Relaxed structures from a DFT study of the gas-phase reaction Si(CH3)2(N(CH3)2)2 + HOSiH2OSiH2OH → Si(CH3)2(N(CH3)2)(OSiH2OSiH2OH) + HN(CH3)2; second reactant: a molecular model of a pair of neighbouring silanols, surface modeled: silica

They can include metastable forms and fragments. Learned potentials proposed many of the starting structures.

A free molecule (4 C, 17 H, 1 N, 3 O and 3 Si atoms, singlet), relaxed in ωB97X-D3(BJ):
28
pbc="F F F"
C -0.035 -2.435 -0.13
H -0.749 -2.969 0.519
H -0.445 -2.443 -1.15
H 0.914 -3.005 -0.131
N 0.139 -1.062 0.337
C 0.625 -1.011 1.715
H 0.74 0.034 2.037
H -0.097 -1.498 2.392
H 1.6 -1.521 1.836
Si 0.851 0.08 -0.786
C -0.116 0.036 -2.371
H 0.187 0.882 -3.009
H 0.06 -0.888 -2.942
H -1.196 0.127 -2.176
C 2.658 -0.265 -1.056
H 2.811 -1.275 -1.471
H 3.218 -0.196 -0.11
H 3.096 0.46 -1.76
O 0.733 1.555 -0.075
Si -0.343 2.751 0.202
H 0.414 3.953 0.613
H -1.115 3 -1.043
O -1.357 2.362 1.419
Si -2.509 1.208 1.647
H -3.851 1.823 1.536
H -2.285 0.668 3.013
O -2.409 0.048 0.506
H -1.535 -0.417 0.437

The products' complex (6 C, 24 H, 2 N, 3 O and 3 Si atoms, singlet), relaxed in ωB97X-D3(BJ):
38
pbc="F F F"
C 0.063 3.236 0.436
H 0.377 3.857 1.291
H -1.037 3.21 0.425
H 0.415 3.728 -0.492
N 0.584 1.882 0.593
C 2.041 1.822 0.561
H 2.457 2.347 1.436
H 2.367 0.772 0.604
H 2.47 2.281 -0.351
Si -0.663 -1.394 -0.777
C -0.791 -2.873 -1.905
H 0.029 -2.882 -2.64
H -0.739 -3.813 -1.332
H -1.744 -2.865 -2.458
C -2.029 -1.38 0.479
H -1.961 -0.502 1.139
H -3.025 -1.409 0.011
H -1.937 -2.274 1.116
N -0.637 0.101 -1.653
C -1.865 0.797 -1.997
H -2.307 0.441 -2.949
H -1.675 1.88 -2.108
H -2.615 0.671 -1.203
C 0.42 0.294 -2.634
H 0.136 -0.069 -3.642
H 0.674 1.366 -2.726
H 1.33 -0.238 -2.32
O 0.811 -1.471 -0.034
H 0.203 1.282 -0.138
Si 1.461 -2.236 1.251
H 2.903 -1.887 1.274
H 1.266 -3.7 1.116
O 0.75 -1.776 2.64
Si 0.612 -0.402 3.544
H 0.006 -0.797 4.834
H 1.996 0.118 3.734
O -0.344 0.71 2.852
H -0.003 1.173 2.025

The reactants' complex (6 C, 24 H, 2 N, 3 O and 3 Si atoms, singlet), relaxed in ωB97X-D3(BJ):
38
pbc="F F F"
C 0.725 2.804 -0.439
H 1.763 3.173 -0.324
H 0.456 2.844 -1.502
H 0.059 3.499 0.098
N 0.55 1.45 0.088
C 0.785 1.416 1.537
H 1.805 1.754 1.798
H 0.067 2.077 2.05
H 0.636 0.401 1.93
Si 1.261 0.127 -0.814
C 1.336 0.594 -2.618
H 2.067 1.395 -2.806
H 1.65 -0.287 -3.202
H 0.359 0.92 -3.007
C 2.971 -0.251 -0.171
H 3.502 -0.97 -0.813
H 2.952 -0.652 0.854
H 3.562 0.68 -0.155
N 0.256 -1.293 -0.601
C -1.007 -1.274 -1.349
H -1.486 -0.288 -1.276
H -1.71 -2.014 -0.931
H -0.857 -1.518 -2.417
C 0.901 -2.603 -0.697
H 1.794 -2.643 -0.058
H 1.198 -2.856 -1.734
H 0.207 -3.386 -0.347
O -0.752 -1.567 1.977
H -0.364 -1.431 1.076
Si -2.363 -1.808 2.087
H -2.671 -1.935 3.531
H -2.783 -3.026 1.347
O -3.217 -0.571 1.437
Si -3.121 1.065 1.379
H -2.531 1.534 2.664
H -4.491 1.591 1.196
O -2.244 1.598 0.112
H -1.267 1.453 0.099
